Relaxed structures from a DFT study of an In dangling bond (backed by two P and one O) near the interface of HfO2 on In-terminated InP(001)

They can include metastable forms and reference structures, such as a clean host or a free molecule. Learned potentials proposed many of the starting structures, and made any amorphous part.

A reaction's end (H3Hf40In48O91P40, net moment 1 μB), relaxed in r2SCAN:
222
Lattice="11.8136 0 0 0 11.8136 0 -0.8021 0.7051 27.9106" pbc="T T T"
O 1.347 1.614 0.233
In 9.157 5.567 0.159
In 5.249 9.243 0.227
In 11.685 8.818 0.253
In 8.679 0.121 0.606
In 11.506 3.081 0.723
In 2.736 0.132 1.156
P 7.168 4.501 1.509
P 1.301 4.814 1.648
P 10.042 7.45 1.621
P 4.003 7.542 1.651
P 6.851 10.539 1.774
P 4.314 1.921 1.865
P 1.044 10.363 2.008
P 9.993 1.641 2.131
H 9.9 10.267 2.59
In 5.66 6.073 2.998
In 8.474 9.019 3.035
In 2.643 3.349 3.227
In 11.552 6.064 3.21
In 8.434 3.19 3.348
In 5.575 0.215 3.358
In 2.65 8.918 3.352
In 11.503 0.145 3.503
P 7.076 7.54 4.606
P 1.26 1.729 4.732
P 4.209 4.725 4.686
P 10.011 4.652 4.729
P 7.043 1.671 4.837
P 1.131 7.512 4.804
P 9.957 10.441 4.841
P 4.077 10.512 4.776
In 11.504 3.148 6.186
In 5.561 3.2 6.227
In 2.693 6.099 6.226
In 8.528 6.116 6.192
In 5.621 9.014 6.161
In 2.636 0.209 6.256
In 8.537 0.191 6.282
In 11.506 9.009 6.28
P 4.108 1.712 7.702
P 10.064 1.652 7.708
P 1.167 4.632 7.661
P 7.058 4.647 7.711
P 4.137 7.592 7.708
P 9.999 7.551 7.711
P 1.147 10.543 7.722
P 7.082 10.468 7.692
In 8.554 3.136 9.144
In 5.607 12.003 9.09
In 2.613 3.182 9.166
In 5.578 6.107 9.217
In 11.511 6.098 9.162
In 8.563 9.022 9.211
In 2.625 9.052 9.184
In 11.495 11.983 9.248
P 7.084 1.617 10.596
P 10.036 4.607 10.604
P 4.134 10.57 10.577
P 1.158 1.725 10.662
P 4.022 4.676 10.69
P 1.129 7.588 10.671
P 7.089 7.553 10.687
P 10.074 10.428 10.727
In 5.535 3.097 11.983
In 2.683 12.055 12.043
In -0.253 3.269 12.146
In 8.58 6.027 12.131
In 5.591 9.103 12.054
In 8.54 11.918 12.089
In 2.52 6.145 12.246
In -0.328 8.924 12.332
P 10.008 1.7 13.441
P 6.994 4.528 13.457
P 1.321 10.55 13.529
P 4.16 1.661 13.611
P 4.106 7.725 13.568
P 7.035 10.509 13.607
P 0.954 4.79 13.796
P 9.992 7.346 13.757
In 11.372 11.89 14.712
In 2.83 3.449 14.764
In 5.629 6.145 14.811
In 8.329 2.917 14.862
In 8.412 8.904 15.014
In 2.974 9.399 15.114
In 5.769 12.134 15.106
O 10.19 10.212 15.184
O 3.995 5.084 15.609
In 11.026 6.023 15.799
O 7.245 1.506 15.945
O 9.508 4.335 15.896
O 7.104 7.187 15.895
O 4.481 10.637 16.043
H 2.134 8.964 16.549
O -0.383 7.961 16.739
O 2.517 3.099 16.818
O -0.174 11.845 16.774
O 0.968 5.67 17.146
Hf 10.724 9.882 17.064
O 8.63 9.062 17.169
Hf 3.146 5.134 17.448
O 5.074 1.178 17.597
O 7.01 3.645 17.7
Hf 8.942 4.108 17.797
O 6.831 11.261 17.795
O 9.121 2.066 17.923
O 10.271 5.782 17.928
O 3.013 7.14 17.858
Hf 7.204 7.42 17.881
O -0.037 2.845 17.968
Hf 4.85 10.88 17.976
Hf 7.117 1.541 18.159
Hf 0.993 7.573 18.237
Hf 3.407 2.037 18.251
O 5.837 8.826 18.281
O 9.764 11.151 18.332
Hf 10.94 1.101 18.395
O 4.41 3.874 18.36
O 5.479 6.329 18.364
O 0.597 9.567 18.358
O 2.943 11.805 18.432
Hf 0.085 4.573 18.813
O 7.858 5.624 18.948
Hf 8.118 10.199 19.039
O 2.058 4.874 19.223
Hf 4.262 7.685 19.433
O 8.516 8.001 19.412
Hf 5.999 4.585 19.453
O 3.996 9.795 19.547
O 9.94 4.173 19.617
O 0.465 11.921 19.628
Hf 1.882 10.46 19.688
O 6.308 2.606 19.848
O -0.197 6.874 19.889
O 7.738 12.291 19.906
Hf 9.533 6.352 20.021
O 2.157 8.203 19.959
O 3.096 2.495 20.166
O 10.409 1.514 20.524
O 4.169 5.641 20.514
O 6.811 9.833 20.636
O 9.509 10.15 20.621
O 5.015 12.13 20.666
O 0.328 4.075 20.799
Hf 2.334 4.319 21.179
Hf 10.965 11.492 21.265
Hf 6.781 1.426 21.414
O 4.863 8.022 21.394
O 0.555 9.913 21.356
Hf 4.987 10.241 21.441
Hf 10.257 3.31 21.484
O 6.509 5.018 21.489
O 2.845 11.108 21.503
O 9.323 5.246 21.741
Hf 1.002 7.809 21.724
Hf 3.4 1.277 21.773
O 8.252 2.765 22.044
Hf 8.22 9.916 22.137
O 1.994 2.695 22.329
Hf 5.028 6.153 22.341
O 1.839 5.997 22.369
O 5.028 2.119 22.539
O 8.22 7.996 22.518
O 6.727 11.427 22.609
O 0.444 12.285 22.625
O -0.459 7.735 22.946
O 9.688 11.226 22.854
O 2.313 8.772 22.988
O 3.935 4.546 23.077
Hf 7.875 4.64 23.165
O -0.582 3.413 23.26
Hf 1.636 10.702 23.27
O 4.637 10.213 23.425
O 2.742 0.764 23.761
Hf 0.78 2.079 23.924
O 6.532 6.08 23.864
O 4.041 6.814 24.141
O 9.102 5.969 24.325
O 8.045 9.869 24.286
O -0.047 10.038 24.317
Hf 4.635 3.02 24.423
O 6.582 3.299 24.354
Hf 2.239 5.681 24.414
Hf 8.055 7.767 24.501
O 8.995 3.456 24.556
Hf 6.26 10.928 24.619
O 2.21 3.6 24.699
O 10.857 0.921 24.759
O 0.202 5.915 24.806
O 6 8.478 24.776
Hf 3.748 8.825 24.78
Hf 9.889 10.818 24.826
O 5.224 0.93 24.935
Hf -0.102 8.057 24.914
O 2.467 10.381 25.127
Hf 10.454 4.679 25.166
O 7.976 12.093 25.217
O 1.977 7.618 25.289
O 9.809 8.592 25.401
Hf 7.868 2.188 25.623
Hf 5.502 6.57 25.723
Hf 3.408 12.103 25.782
O 1.446 1.235 25.915
O -0.051 3.246 25.874
O 4.979 4.636 25.965
O 4.848 10.458 26.099
O 3.73 2.395 26.414
O 7.354 6.887 26.395
Hf -0.595 1.203 26.652
Hf 1.863 3.284 26.691
O 2.25 5.243 26.692
O 4.189 7.813 26.666
O 10.661 11.087 26.789
O 9.45 2.068 26.969
O 9.807 5.035 27.115
O 0.215 8.213 27.073
O 6.752 2.279 27.303
In 2.011 7.179 27.51
O 3.114 11.578 27.742
In 5.132 3.484 27.819
H 8.517 11.177 27.816

A reaction's end (H3Hf40In48O91P40, net moment 1 μB), relaxed in r2SCAN:
222
Lattice="11.8136 0 0 0 11.8136 0 -0.8021 0.7051 27.9106" pbc="T T T"
In 9.25 5.439 0.134
O 1.258 1.68 0.218
In 11.703 8.766 0.262
In 5.359 9.324 0.264
In 8.691 0.629 0.658
In 11.624 3.333 0.775
In 2.712 0.169 1.108
P 7.085 4.596 1.483
P 10.01 7.503 1.629
P 4.054 7.636 1.621
P 7.176 10.627 1.624
P 1.442 4.967 1.73
P 4.29 1.945 1.825
P 1.04 10.395 1.952
P 10.154 1.866 2.209
In 5.626 6.11 3.003
In 8.605 9.066 3.123
In 5.718 0.276 3.22
In 11.566 6.181 3.205
In 2.704 3.392 3.266
In 8.419 3.353 3.319
In 2.686 8.995 3.321
In 11.539 0.164 3.482
P 7.073 7.593 4.575
P 1.279 1.763 4.712
P 10.039 4.743 4.721
P 4.225 4.776 4.736
P 4.186 10.59 4.668
P 7.094 1.736 4.783
P 1.171 7.605 4.797
P 9.98 10.491 4.78
In 5.64 9.057 6.135
In 8.568 0.221 6.232
In 2.709 0.251 6.193
In 5.6 3.229 6.217
In 11.505 3.186 6.159
In 2.684 6.149 6.234
In 8.536 6.191 6.177
In 11.515 9.087 6.256
P 1.16 4.667 7.649
P 4.138 1.744 7.685
P 10.072 1.682 7.681
P 7.09 4.687 7.693
P 4.15 7.643 7.691
P 10.022 7.611 7.692
P 7.101 10.515 7.66
P 1.196 10.598 7.676
In 2.62 3.211 9.136
In 8.571 3.163 9.125
In 11.504 6.13 9.148
In 5.623 12.025 9.076
In 5.588 6.138 9.188
In 2.632 9.09 9.166
In 8.57 9.064 9.189
In 11.522 12.018 9.21
P 7.098 1.641 10.58
P 1.169 1.754 10.642
P 10.04 4.63 10.597
P 1.134 7.615 10.65
P 4.143 10.596 10.566
P 4.032 4.701 10.662
P 7.1 7.58 10.663
P 10.094 10.461 10.699
In 5.535 3.111 11.958
In 5.592 9.114 12.034
In 2.681 12.074 12.026
In -0.253 3.283 12.132
In 8.572 6.041 12.114
In 8.551 11.934 12.069
In 2.52 6.161 12.219
In -0.332 8.939 12.312
P 10.015 1.706 13.437
P 6.987 4.537 13.443
P 4.105 7.734 13.546
P 1.316 10.566 13.511
P 4.164 1.672 13.592
P 7.042 10.514 13.587
P 9.989 7.35 13.742
P 0.957 4.805 13.778
In 2.825 3.452 14.744
In 11.364 11.883 14.714
In 8.309 2.906 14.838
In 5.607 6.142 14.796
In 8.399 8.895 14.999
In 2.956 9.397 15.093
In 5.753 12.118 15.085
O 10.183 10.201 15.178
O 3.98 5.084 15.61
In 11.008 6.007 15.784
O 7.221 1.498 15.931
O 9.493 4.32 15.883
O 7.087 7.175 15.881
O 4.46 10.634 16.033
H 2.117 8.94 16.521
O -0.407 7.935 16.738
O 2.498 3.083 16.795
O -0.185 11.819 16.777
O 0.939 5.639 17.143
Hf 10.706 9.86 17.056
O 8.608 9.043 17.155
Hf 3.115 5.111 17.441
O 5.043 1.16 17.601
O 6.978 3.622 17.688
Hf 8.909 4.09 17.778
O 6.804 11.24 17.776
O 9.102 2.048 17.91
O 10.246 5.758 17.928
O 2.976 7.118 17.853
Hf 7.176 7.399 17.866
O -0.023 2.797 17.982
Hf 4.822 10.862 17.971
Hf 7.093 1.519 18.139
Hf 3.368 2.012 18.238
Hf 0.959 7.54 18.243
O 5.451 6.305 18.345
O 5.812 8.806 18.267
O 9.736 11.128 18.314
Hf 10.917 1.068 18.396
O 4.373 3.847 18.356
O 0.578 9.537 18.354
O 2.913 11.779 18.435
Hf 0.057 4.537 18.805
O 7.827 5.599 18.935
Hf 8.089 10.177 19.02
O 2.024 4.85 19.224
Hf 5.966 4.556 19.436
Hf 4.234 7.658 19.42
O 8.49 7.975 19.395
O 3.969 9.767 19.542
O 9.91 4.126 19.589
O 0.441 11.884 19.637
Hf 1.857 10.422 19.691
O 6.282 2.576 19.836
O -0.231 6.85 19.896
O 7.704 12.258 19.889
Hf 9.498 6.323 20.011
O 2.129 8.172 19.963
O 3.059 2.466 20.158
O 10.374 1.462 20.517
O 4.141 5.628 20.492
O 6.789 9.802 20.623
O 9.489 10.125 20.602
O 4.978 12.088 20.654
O 0.284 4.048 20.798
Hf 2.29 4.284 21.18
Hf 10.943 11.446 21.273
Hf 6.731 1.374 21.39
Hf 10.21 3.26 21.449
O 4.845 7.997 21.383
O 0.527 9.873 21.36
Hf 4.965 10.204 21.444
O 6.468 4.97 21.472
O 2.815 11.063 21.523
O 9.274 5.183 21.708
Hf 0.964 7.771 21.723
Hf 3.34 1.236 21.756
O 8.211 2.704 22.04
Hf 8.207 9.863 22.115
O 1.935 2.649 22.321
Hf 4.997 6.129 22.318
O 1.81 5.968 22.365
O 4.965 2.062 22.525
O 8.227 7.936 22.472
O 6.699 11.371 22.608
O 0.422 12.226 22.648
O -0.495 7.705 22.948
O 9.67 11.172 22.861
O 3.874 4.52 23.041
O 2.265 8.73 23.01
Hf 7.822 4.574 23.14
O -0.653 3.325 23.241
Hf 1.614 10.653 23.3
O 4.601 10.164 23.43
O 2.729 0.765 23.794
O 6.521 6.063 23.827
Hf 0.742 2.013 23.944
O 4.036 6.801 24.102
O 8.047 9.786 24.248
O 6.473 3.296 24.275
O 9.089 5.877 24.257
Hf 4.525 2.98 24.381
Hf 2.248 5.641 24.41
O -0.061 9.984 24.364
Hf 8.071 7.682 24.46
O 8.888 3.36 24.604
Hf 6.258 10.818 24.617
O 2.172 3.553 24.678
O 10.839 0.825 24.799
O 0.211 5.85 24.752
O 6.007 8.458 24.784
Hf 3.721 8.781 24.802
Hf 9.861 10.738 24.842
Hf -0.109 7.983 24.92
O 5.282 0.912 24.98
Hf 10.461 4.576 25.036
O 2.456 10.354 25.148
O 1.973 7.56 25.299
O 7.922 11.972 25.267
O 9.799 8.505 25.392
Hf 7.652 2.099 25.523
Hf 5.519 6.546 25.699
O -0.089 3.102 25.778
Hf 3.418 12.073 25.803
O 4.861 4.644 25.874
O 1.418 1.134 26.004
O 4.829 10.412 26.102
O 3.688 2.375 26.377
O 7.385 6.799 26.367
O 4.185 7.735 26.645
Hf -0.695 1.173 26.689
Hf 1.81 3.225 26.67
O 2.185 5.182 26.719
O 10.442 11.06 26.867
O 9.24 1.857 26.965
O 9.995 4.97 26.97
H 7.444 9.214 27.004
O 0.236 8.195 27.067
H 7.586 9.91 27.236
O 6.664 2.46 27.255
In 2.038 7.152 27.525
In 5.008 3.622 27.787
O 3.209 11.628 27.786

A reaction's end (H3Hf40In48O91P40, net moment 1 μB), relaxed in r2SCAN:
222
Lattice="11.8136 0 0 0 11.8136 0 -0.8021 0.7051 27.9106" pbc="T T T"
In 5.39 8.91 0.021
O 1.345 1.617 0.217
In 9.127 5.593 0.171
In 11.693 8.801 0.233
In 8.782 0.231 0.549
In 11.589 3.147 0.761
In 2.817 0.045 1.054
H 6.572 10.105 1.283
P 7.159 4.486 1.502
P 10.032 7.505 1.649
P 1.346 4.867 1.682
P 3.96 7.497 1.675
P 4.299 1.89 1.848
P 1.065 10.361 1.95
P 10.078 1.693 2.12
P 7.256 10.9 2.29
In 5.629 6.048 2.989
In 2.652 3.332 3.233
In 11.559 6.099 3.226
In 8.446 3.186 3.34
In 2.636 8.91 3.334
In 8.595 8.983 3.279
In 11.548 0.141 3.464
In 5.508 0.356 3.533
P 7.039 7.489 4.633
P 1.266 1.719 4.735
P 4.213 4.701 4.703
P 10.016 4.661 4.722
P 1.134 7.533 4.828
P 10.046 10.44 4.821
P 4.052 10.503 4.79
P 7.077 1.753 4.93
In 11.501 3.143 6.178
In 2.692 6.092 6.22
In 8.526 6.1 6.209
In 5.612 9.005 6.169
In 2.626 0.205 6.278
In 5.572 3.25 6.299
In 11.525 9.031 6.315
In 8.577 11.968 6.253
P 10.067 1.639 7.7
P 4.111 1.709 7.71
P 1.165 4.625 7.654
P 4.129 7.584 7.713
P 10.002 7.553 7.708
P 7.092 10.464 7.672
P 7.071 4.672 7.77
P 1.159 10.547 7.761
In 8.563 3.115 9.147
In 5.617 11.993 9.079
In 2.607 3.177 9.164
In 5.57 6.125 9.244
In 11.508 6.091 9.153
In 2.631 9.042 9.199
In 8.559 9.016 9.205
In 11.491 11.988 9.26
P 7.083 1.604 10.593
P 10.038 4.598 10.597
P 4.145 10.563 10.574
P 1.158 1.724 10.666
P 4.014 4.671 10.689
P 1.124 7.576 10.668
P 7.089 7.564 10.698
P 10.068 10.422 10.722
In 5.53 3.086 11.97
In 2.682 12.043 12.03
In -0.258 3.265 12.141
In 8.576 6.016 12.117
In 5.587 9.102 12.063
In 8.535 11.904 12.086
In 2.511 6.136 12.244
In -0.337 8.915 12.321
P 10.007 1.689 13.428
P 6.988 4.518 13.44
P 1.316 10.538 13.511
P 4.156 1.649 13.595
P 4.099 7.712 13.561
P 7.031 10.505 13.609
P 9.987 7.332 13.741
P 0.946 4.782 13.791
In 2.819 3.429 14.742
In 11.37 11.878 14.695
In 8.323 2.906 14.838
In 5.619 6.127 14.798
In 8.407 8.887 14.992
In 2.956 9.382 15.1
In 5.754 12.126 15.096
O 10.187 10.197 15.159
O 3.984 5.062 15.587
In 11.019 6.003 15.774
O 7.242 1.493 15.92
O 9.505 4.322 15.873
O 7.101 7.169 15.872
O 4.466 10.618 16.018
H 2.122 8.954 16.539
O -0.389 7.941 16.711
O 2.501 3.073 16.796
O -0.176 11.823 16.755
Hf 10.717 9.863 17.039
O 0.955 5.645 17.125
O 8.626 9.044 17.146
Hf 3.127 5.108 17.422
O 5.062 1.158 17.554
O 7.002 3.63 17.666
Hf 8.933 4.091 17.772
O 2.998 7.115 17.826
O 6.818 11.241 17.758
O 9.112 2.049 17.895
O -0.049 2.826 17.942
O 10.262 5.767 17.91
Hf 7.197 7.4 17.857
Hf 4.838 10.86 17.946
Hf 7.109 1.523 18.121
Hf 3.398 2.014 18.225
Hf 0.98 7.55 18.213
O 4.398 3.851 18.329
O 5.47 6.307 18.329
O 5.829 8.806 18.253
O 0.578 9.542 18.34
O 9.754 11.136 18.301
Hf 10.929 1.082 18.371
O 2.931 11.784 18.405
Hf 0.074 4.55 18.792
O 7.847 5.604 18.922
Hf 8.108 10.183 19.004
O 2.046 4.85 19.201
Hf 5.988 4.564 19.418
Hf 4.25 7.656 19.398
O 8.509 7.979 19.386
O 3.977 9.766 19.506
O 9.927 4.152 19.591
O 0.454 11.9 19.605
Hf 1.867 10.439 19.661
O 6.294 2.585 19.808
O -0.207 6.854 19.872
O 2.144 8.176 19.932
O 7.725 12.271 19.866
Hf 9.522 6.33 19.997
O 3.085 2.473 20.142
O 10.393 1.487 20.496
O 4.158 5.615 20.476
O 6.809 9.803 20.6
O 9.498 10.129 20.589
O 4.998 12.105 20.613
O 0.315 4.047 20.775
Hf 2.324 4.285 21.157
Hf 10.951 11.467 21.238
O 0.537 9.886 21.332
Hf 6.767 1.408 21.373
O 4.855 7.988 21.356
Hf 4.98 10.216 21.375
Hf 10.249 3.282 21.458
O 6.5 4.991 21.453
O 2.825 11.084 21.472
Hf 3.379 1.246 21.746
O 9.316 5.222 21.718
Hf 0.985 7.78 21.689
O 8.239 2.74 22.017
Hf 8.214 9.883 22.104
O 1.973 2.659 22.303
O 1.813 5.969 22.345
Hf 5.013 6.117 22.303
O 5.012 2.075 22.509
O 8.217 7.963 22.492
O 6.731 11.416 22.55
O 0.427 12.257 22.601
O 9.682 11.184 22.832
O -0.471 7.71 22.921
O 2.312 8.751 22.944
O 3.911 4.504 23.019
Hf 7.868 4.614 23.131
O -0.601 3.356 23.228
Hf 1.612 10.679 23.245
O 4.645 10.18 23.346
O 2.732 0.738 23.745
O 6.515 6.033 23.831
Hf 0.762 2.046 23.908
O 4.01 6.763 24.101
O 6.55 3.285 24.298
O 9.087 5.942 24.313
O 8.014 9.84 24.256
O -0.065 10.008 24.308
Hf 4.598 2.989 24.388
Hf 2.201 5.651 24.386
O 8.971 3.437 24.548
Hf 8.031 7.738 24.473
Hf 6.253 10.941 24.543
O 2.203 3.562 24.676
O 5.973 8.396 24.717
Hf 3.734 8.797 24.682
O 10.871 0.875 24.752
O 0.165 5.874 24.791
Hf 9.866 10.792 24.81
O 5.237 0.933 24.922
Hf -0.131 8.024 24.888
O 2.45 10.344 25.086
O 7.976 12.085 25.136
Hf 10.416 4.659 25.195
O 1.945 7.583 25.243
O 9.781 8.571 25.38
Hf 7.804 2.167 25.562
Hf 5.487 6.528 25.674
O -0.068 3.204 25.835
Hf 3.418 12.047 25.781
O 1.443 1.178 25.944
O 4.95 4.597 25.926
O 4.823 10.406 25.926
O 3.717 2.358 26.409
O 7.328 6.846 26.378
Hf -0.62 1.192 26.647
O 4.144 7.773 26.611
Hf 1.853 3.244 26.669
O 2.216 5.21 26.678
O 10.578 11.081 26.8
O 9.401 2.028 26.915
O 9.812 5.051 27.142
O 0.194 8.183 27.05
O 6.736 2.278 27.279
In 1.985 7.148 27.492
H 8.226 11.184 27.733
O 3.265 11.473 27.73
In 5.115 3.47 27.8

A reaction's end (HHf40In48O91P40, net moment 1 μB), relaxed in r2SCAN:
220
Lattice="11.8136 0 0 0 11.8136 0 -0.8021 0.7051 27.9106" pbc="T T T"
O 1.319 1.633 0.23
In 9.15 5.585 0.162
In 5.291 9.236 0.223
In 11.707 8.815 0.258
In 8.834 0.197 0.502
In 11.582 3.179 0.773
In 2.744 0.137 1.127
P 7.163 4.516 1.495
P 10.056 7.481 1.636
P 4.018 7.553 1.634
P 1.375 4.875 1.68
P 7.04 10.502 1.654
P 4.327 1.92 1.833
P 1.059 10.368 1.98
P 10.051 1.726 2.119
In 5.655 6.071 2.99
In 8.512 8.994 3.107
In 5.666 0.177 3.239
In 2.673 3.337 3.236
In 11.572 6.089 3.223
In 8.443 3.223 3.339
In 2.674 8.931 3.34
In 11.506 0.154 3.456
P 7.061 7.518 4.609
P 1.268 1.712 4.71
P 4.225 4.718 4.687
P 10.026 4.669 4.729
P 9.96 10.421 4.721
P 4.135 10.524 4.72
P 7.063 1.651 4.783
P 1.154 7.536 4.8
In 2.666 0.193 6.216
In 11.508 3.133 6.167
In 5.583 3.17 6.2
In 2.696 6.094 6.217
In 8.529 6.115 6.194
In 5.62 9.008 6.151
In 11.484 9.036 6.233
In 8.562 11.959 6.21
P 1.167 4.621 7.643
P 10.059 1.621 7.667
P 4.117 1.7 7.679
P 7.064 4.625 7.694
P 4.138 7.586 7.699
P 10.007 7.563 7.69
P 1.152 10.54 7.682
P 7.095 10.464 7.663
In 8.561 3.108 9.117
In 2.617 3.17 9.143
In 11.508 6.092 9.138
In 5.615 11.99 9.067
In 5.58 6.089 9.196
In 2.614 9.046 9.16
In 8.564 9.019 9.195
In 11.499 11.973 9.217
P 7.085 1.604 10.581
P 1.156 1.715 10.638
P 10.034 4.593 10.578
P 4.131 10.56 10.553
P 4.021 4.664 10.673
P 7.089 7.542 10.666
P 1.125 7.578 10.654
P 10.078 10.423 10.71
In 5.532 3.082 11.964
In 5.583 9.087 12.03
In 2.678 12.043 12.021
In -0.257 3.257 12.125
In 8.575 6.009 12.109
In 8.54 11.905 12.073
In 2.514 6.132 12.226
In -0.335 8.912 12.314
P 10.003 1.689 13.43
P 6.986 4.515 13.443
P 1.312 10.541 13.512
P 4.154 1.649 13.594
P 4.099 7.714 13.55
P 7.029 10.492 13.587
P 9.982 7.33 13.741
P 0.947 4.779 13.779
In 2.823 3.438 14.747
In 11.362 11.874 14.702
In 8.316 2.899 14.847
In 5.614 6.129 14.795
In 8.399 8.885 14.998
In 2.959 9.386 15.096
In 5.758 12.112 15.082
O 10.177 10.196 15.173
O 3.98 5.075 15.604
In 11.008 6.008 15.786
O 7.222 1.494 15.935
O 9.492 4.319 15.888
O 7.086 7.171 15.884
O 4.462 10.63 16.032
H 2.12 8.945 16.529
O -0.407 7.944 16.734
O 2.496 3.086 16.802
O -0.196 11.83 16.767
O 0.942 5.651 17.138
Hf 10.702 9.867 17.054
O 8.607 9.049 17.156
Hf 3.116 5.119 17.436
O 5.047 1.167 17.599
O 6.983 3.633 17.69
Hf 8.915 4.097 17.786
O 6.806 11.249 17.784
O 9.099 2.055 17.914
O 10.249 5.768 17.924
O 2.983 7.125 17.851
Hf 7.18 7.409 17.869
O -0.043 2.821 17.972
Hf 4.824 10.87 17.965
Hf 7.093 1.529 18.145
Hf 3.376 2.023 18.241
Hf 0.964 7.556 18.234
O 5.814 8.816 18.271
O 0.575 9.551 18.35
O 9.737 11.137 18.318
Hf 10.915 1.083 18.388
O 4.379 3.862 18.354
O 5.455 6.318 18.354
O 2.914 11.791 18.427
Hf 0.059 4.554 18.806
O 7.832 5.612 18.936
Hf 8.092 10.187 19.026
O 2.03 4.861 19.218
Hf 5.972 4.572 19.439
Hf 4.236 7.671 19.421
O 8.493 7.99 19.4
O 3.97 9.781 19.538
O 9.913 4.153 19.604
O 0.437 11.902 19.626
Hf 1.855 10.443 19.683
O 6.283 2.594 19.838
O -0.225 6.865 19.888
O 7.709 12.278 19.895
Hf 9.507 6.339 20.009
O 2.13 8.189 19.956
O 3.063 2.481 20.158
O 10.382 1.495 20.519
O 4.14 5.634 20.503
O 6.788 9.822 20.629
O 9.486 10.143 20.611
O 4.986 12.113 20.658
O 0.297 4.064 20.796
Hf 2.304 4.304 21.175
Hf 10.941 11.478 21.266
Hf 6.749 1.409 21.4
O 4.841 8.009 21.384
O 0.527 9.897 21.357
Hf 4.961 10.226 21.43
Hf 10.229 3.291 21.473
O 6.48 5.003 21.476
O 2.816 11.089 21.503
O 9.294 5.227 21.727
Hf 0.972 7.795 21.719
Hf 3.36 1.258 21.761
O 8.225 2.745 22.042
Hf 8.201 9.9 22.124
O 1.957 2.676 22.323
Hf 5.001 6.142 22.325
O 1.804 5.984 22.366
O 4.986 2.097 22.525
O 8.21 7.977 22.499
O 6.711 11.415 22.606
O 0.425 12.265 22.627
O -0.485 7.727 22.947
O 9.666 11.21 22.857
O 2.285 8.758 22.986
O 3.893 4.534 23.054
Hf 7.849 4.625 23.149
O -0.629 3.373 23.257
Hf 1.611 10.685 23.278
O 4.61 10.196 23.415
O 2.727 0.76 23.768
O 6.515 6.075 23.846
Hf 0.748 2.058 23.929
O 4.019 6.801 24.123
O 6.524 3.298 24.302
O 9.087 5.946 24.311
O 8.029 9.841 24.268
O -0.066 10.019 24.347
Hf 4.575 3.006 24.393
Hf 2.213 5.665 24.407
Hf 8.041 7.742 24.481
O 8.935 3.442 24.576
Hf 6.244 10.888 24.609
O 2.178 3.58 24.688
O 10.858 0.873 24.774
O 0.171 5.885 24.804
O 5.984 8.469 24.764
Hf 3.723 8.808 24.771
Hf 9.862 10.787 24.833
O 5.241 0.921 24.942
Hf -0.128 8.026 24.916
O 2.45 10.369 25.129
Hf 10.416 4.652 25.176
O 1.954 7.595 25.28
O 7.944 12.032 25.272
O 9.785 8.567 25.401
Hf 7.755 2.158 25.566
Hf 5.488 6.558 25.704
Hf 3.407 12.088 25.783
O 1.425 1.2 25.947
O -0.082 3.207 25.855
O 4.933 4.633 25.925
O 4.83 10.433 26.082
O 3.709 2.381 26.383
O 7.341 6.866 26.383
O 4.172 7.789 26.647
Hf -0.64 1.199 26.666
Hf 1.844 3.261 26.682
O 2.216 5.222 26.687
O 10.481 11.101 26.846
O 9.377 2.032 26.907
O 9.826 5.052 27.13
O 0.214 8.213 27.067
O 6.736 2.331 27.284
In 2.013 7.168 27.506
In 5.107 3.513 27.794
O 3.161 11.58 27.751
